Relaxed structures from a DFT study of gaseous OsCp; name: (cyclopentadienyl)osmium

They can include metastable forms and fragments. An ion may have rearranged or come apart. Learned potentials proposed many of the starting structures.

The cation of OsCp (5 C, 5 H and 1 Os atoms, charge +1, singlet), relaxed in ωB97X-D3(BJ):
11
pbc="F F F"
Os 0.268 -0.772 -1.308
C 1.096 0.56 0.086
C -0.092 1.128 -0.492
C -1.192 0.249 -0.2
C -0.684 -0.861 0.56
C 0.73 -0.669 0.736
H 2.092 0.974 0.026
H -0.145 2.043 -1.064
H -2.216 0.389 -0.512
H -1.26 -1.702 0.917
H 1.402 -1.34 1.251

The anion of OsCp (5 C, 5 H and 1 Os atoms, charge -1, triplet), relaxed in ωB97X-D3(BJ):
11
pbc="F F F"
Os 0.235 -0.861 -1.347
C 0.421 -0.84 0.824
C 1.174 0.224 0.202
C 0.269 1.132 -0.459
C -1.032 0.548 -0.367
C -0.94 -0.664 0.427
H 0.816 -1.624 1.453
H 2.243 0.364 0.29
H 0.529 2.061 -0.944
H -1.944 0.957 -0.779
H -1.771 -1.298 0.701
